Relaxed structures from a DFT study of the aqueous cleavage of the Y-O bond of Y(OH)2(H2O)-OSi(OH)3 (a cluster model of a silicate of Y) by OH⁻; 3 further explicit waters, hydrolysis

They can include metastable forms and fragments. Learned potentials proposed many of the starting structures.

The reactants' complex (14 H, 11 O, 1 Si and 1 Y atoms, charge -1, singlet), relaxed in B3LYP-D4 in a continuum of water:
27
pbc="F F F"
O -0.387 -0.866 2.897
Si -0.073 0.594 2.206
O 1.014 1.289 3.239
O -1.408 1.563 2.168
O 0.458 0.374 0.698
Y -0.93 -0.703 -0.88
O -2.106 -1.679 -2.374
O -2.442 0.747 -0.105
O -1.065 -2.222 0.75
O 2.779 -0.805 0.228
O 1.329 2.411 -0.751
O 1.139 -1.726 -1.691
O -0.178 1.006 -2.484
H -0.683 -1.512 2.177
H 1.215 2.226 3.1
H -1.935 1.351 1.33
H -2.63 -2.125 -3.045
H -3.389 0.564 -0.168
H -1.767 -2.885 0.771
H 1.934 -0.348 0.515
H 1.054 1.675 -0.127
H 2.284 2.3 -0.872
H 2.956 -1.471 0.909
H 1.877 -1.475 -1.072
H 1.434 -1.465 -2.577
H -0.889 1.548 -2.857
H 0.411 1.635 -1.987

The products' complex (14 H, 11 O, 1 Si and 1 Y atoms, charge -1, singlet), relaxed in B3LYP-D4 in a continuum of water:
27
pbc="F F F"
O 1.081 3.172 2.481
Si 0.634 1.81 1.635
O -0.958 1.698 2.03
O 1.501 0.581 2.336
O 0.895 1.895 0.06
Y -1.525 -0.82 -1.136
O -3.136 -1.509 -2.361
O -2.418 -0.047 0.726
O -0.516 -2.504 -0.119
O 1.743 -1.755 0.919
O 2.344 0.028 -1.112
O 0.395 -0.977 -2.59
O -1.025 1.465 -1.509
H 2.014 3.421 2.426
H -1.518 1.02 1.53
H 1.577 -0.268 1.838
H -4.048 -1.729 -2.13
H -2.78 -0.679 1.363
H -1.022 -2.999 0.541
H 0.861 -2.101 0.543
H 2.332 -0.678 -0.428
H 1.839 0.778 -0.666
H 2.198 -2.514 1.312
H 1.19 -0.588 -2.106
H 0.328 -0.485 -3.423
H -1.746 2.078 -1.303
H -0.241 1.708 -0.859
